Relaxed structures from a DFT study of atomic O adsorbed on Rh(211)

They can include metastable forms and reference structures, such as a clean host or a free molecule. Learned potentials proposed many of the starting structures, and made any amorphous part.

A slab (ORh72), relaxed in rev-vdW-DF2 with the first 36 atoms held:
73
Lattice="10.4379 0 0 -2.0876 10.227 0 0 0 22.5" pbc="T T F"
Rh 9.394 0.852 6
Rh 7.307 2.557 6
Rh 5.219 4.261 6
Rh 3.131 5.966 6
Rh 1.044 7.67 6
Rh -1.044 9.375 6
Rh 3.479 0 6.778
Rh 1.392 1.704 6.778
Rh -0.696 3.409 6.778
Rh 7.654 5.114 6.778
Rh 5.567 6.818 6.778
Rh 3.479 8.523 6.778
Rh 5.915 0.852 7.556
Rh 3.827 2.557 7.556
Rh 1.74 4.261 7.556
Rh -0.348 5.966 7.556
Rh 8.002 7.67 7.556
Rh 5.915 9.375 7.556
Rh 0 0 8.334
Rh 8.35 1.704 8.334
Rh 6.263 3.409 8.334
Rh 4.175 5.114 8.334
Rh 2.088 6.818 8.334
Rh 0 8.523 8.334
Rh 2.436 0.852 9.112
Rh 0.348 2.557 9.112
Rh 8.698 4.261 9.112
Rh 6.611 5.966 9.112
Rh 4.523 7.67 9.112
Rh 2.436 9.375 9.112
Rh 6.959 0 9.89
Rh 4.871 1.704 9.89
Rh 2.783 3.409 9.89
Rh 0.696 5.114 9.89
Rh -1.392 6.818 9.89
Rh 6.959 8.523 9.89
Rh 9.389 0.846 10.651
Rh 7.296 2.541 10.655
Rh 5.207 4.248 10.656
Rh 3.121 5.952 10.656
Rh 1.034 7.656 10.656
Rh -1.057 9.362 10.655
Rh 1.373 1.684 11.396
Rh 9.726 3.387 11.396
Rh 7.634 5.091 11.387
Rh 5.54 6.802 11.415
Rh 3.469 8.493 11.415
Rh 1.374 10.203 11.387
Rh 5.922 0.837 12.184
Rh 3.826 2.555 12.178
Rh 1.737 4.258 12.18
Rh -0.349 5.964 12.178
Rh 7.986 7.674 12.184
Rh 5.922 9.383 12.152
Rh 8.348 1.699 13.044
Rh 6.263 3.395 13.028
Rh 4.177 5.114 13.048
Rh 2.088 6.82 13.048
Rh -0.013 8.52 13.028
Rh 8.345 10.223 13.043
Rh 2.424 0.851 13.692
Rh 0.342 2.55 13.699
Rh 8.699 4.249 13.692
Rh 6.623 5.914 13.68
Rh 2.382 9.377 13.68
Rh 4.488 7.628 13.765
Rh 4.836 1.664 14.414
Rh 2.755 3.372 14.416
Rh 0.665 5.078 14.416
Rh 9.013 6.775 14.414
Rh 6.905 0.03 14.468
Rh 6.998 8.476 14.468
O 5.268 8.583 15.39

A slab (ORh72), relaxed in rev-vdW-DF2 with the first 36 atoms held:
73
Lattice="10.4379 0 0 -2.0876 10.227 0 0 0 22.5" pbc="T T F"
Rh 9.394 0.852 6
Rh 7.307 2.557 6
Rh 5.219 4.261 6
Rh 3.131 5.966 6
Rh 1.044 7.67 6
Rh -1.044 9.375 6
Rh 3.479 0 6.778
Rh 1.392 1.704 6.778
Rh -0.696 3.409 6.778
Rh 7.654 5.114 6.778
Rh 5.567 6.818 6.778
Rh 3.479 8.523 6.778
Rh 5.915 0.852 7.556
Rh 3.827 2.557 7.556
Rh 1.74 4.261 7.556
Rh -0.348 5.966 7.556
Rh 8.002 7.67 7.556
Rh 5.915 9.375 7.556
Rh 0 0 8.334
Rh 8.35 1.704 8.334
Rh 6.263 3.409 8.334
Rh 4.175 5.114 8.334
Rh 2.088 6.818 8.334
Rh 0 8.523 8.334
Rh 2.436 0.852 9.112
Rh 0.348 2.557 9.112
Rh 8.698 4.261 9.112
Rh 6.611 5.966 9.112
Rh 4.523 7.67 9.112
Rh 2.436 9.375 9.112
Rh 6.959 0 9.89
Rh 4.871 1.704 9.89
Rh 2.783 3.409 9.89
Rh 0.696 5.114 9.89
Rh -1.392 6.818 9.89
Rh 6.959 8.523 9.89
Rh 9.383 0.839 10.656
Rh 7.289 2.545 10.652
Rh 5.206 4.246 10.654
Rh 3.119 5.951 10.657
Rh 1.031 7.655 10.654
Rh -1.052 9.355 10.652
Rh 1.374 1.678 11.4
Rh 9.72 3.387 11.4
Rh 7.632 5.096 11.399
Rh 5.547 6.795 11.396
Rh 3.461 8.498 11.396
Rh 1.379 10.202 11.399
Rh 5.929 0.843 12.194
Rh 3.832 2.553 12.179
Rh 1.738 4.259 12.179
Rh -0.352 5.969 12.179
Rh 7.99 7.682 12.194
Rh 5.913 9.373 12.167
Rh 8.342 1.708 13.021
Rh 6.263 3.412 13.034
Rh 4.179 5.108 13.04
Rh 2.081 6.82 13.04
Rh 0.003 8.523 13.034
Rh -2.082 10.219 13.021
Rh 2.43 0.848 13.694
Rh 0.344 2.552 13.699
Rh 8.695 4.255 13.694
Rh 6.603 5.98 13.698
Rh 4.49 7.63 13.676
Rh 2.451 9.37 13.698
Rh 4.843 1.661 14.412
Rh 2.755 3.365 14.413
Rh 0.659 5.077 14.413
Rh 9.01 6.782 14.412
Rh 6.913 0.006 14.517
Rh 6.973 8.479 14.517
O 6.054 9.545 15.761

A slab (ORh72), relaxed in rev-vdW-DF2 with the first 36 atoms held:
73
Lattice="10.4379 0 0 -2.0876 10.227 0 0 0 22.5" pbc="T T F"
Rh 9.394 0.852 6
Rh 7.307 2.557 6
Rh 5.219 4.261 6
Rh 3.131 5.966 6
Rh 1.044 7.67 6
Rh -1.044 9.375 6
Rh 3.479 0 6.778
Rh 1.392 1.704 6.778
Rh -0.696 3.409 6.778
Rh 7.654 5.114 6.778
Rh 5.567 6.818 6.778
Rh 3.479 8.523 6.778
Rh 5.915 0.852 7.556
Rh 3.827 2.557 7.556
Rh 1.74 4.261 7.556
Rh -0.348 5.966 7.556
Rh 8.002 7.67 7.556
Rh 5.915 9.375 7.556
Rh 0 0 8.334
Rh 8.35 1.704 8.334
Rh 6.263 3.409 8.334
Rh 4.175 5.114 8.334
Rh 2.088 6.818 8.334
Rh 0 8.523 8.334
Rh 2.436 0.852 9.112
Rh 0.348 2.557 9.112
Rh 8.698 4.261 9.112
Rh 6.611 5.966 9.112
Rh 4.523 7.67 9.112
Rh 2.436 9.375 9.112
Rh 6.959 0 9.89
Rh 4.871 1.704 9.89
Rh 2.783 3.409 9.89
Rh 0.696 5.114 9.89
Rh -1.392 6.818 9.89
Rh 6.959 8.523 9.89
Rh 9.387 0.845 10.65
Rh 7.301 2.548 10.65
Rh 5.21 4.248 10.646
Rh -1.055 9.364 10.646
Rh 3.117 5.957 10.666
Rh 1.038 7.654 10.666
Rh 1.373 1.678 11.398
Rh 9.723 3.386 11.389
Rh 7.633 5.09 11.398
Rh 5.535 6.799 11.414
Rh 3.471 8.512 11.375
Rh 1.38 10.192 11.414
Rh 5.912 0.845 12.176
Rh 3.822 2.551 12.168
Rh 1.733 4.263 12.183
Rh -0.345 5.96 12.183
Rh 7.998 7.664 12.168
Rh 5.908 9.371 12.176
Rh 10.427 0 13.041
Rh 8.351 1.705 13.028
Rh 6.265 3.398 13.041
Rh 4.191 5.074 13.013
Rh -0.042 8.53 13.013
Rh 2.066 6.792 13.097
Rh 2.423 0.838 13.7
Rh 0.333 2.535 13.689
Rh 8.68 4.242 13.689
Rh 6.6 5.95 13.7
Rh 4.562 7.66 13.786
Rh 2.417 9.41 13.786
Rh 6.981 0.027 14.42
Rh 4.832 1.683 14.409
Rh 2.741 3.363 14.412
Rh 0.62 5.021 14.433
Rh 9.01 6.767 14.412
Rh 6.945 8.479 14.409
O 2.816 7.711 14.716
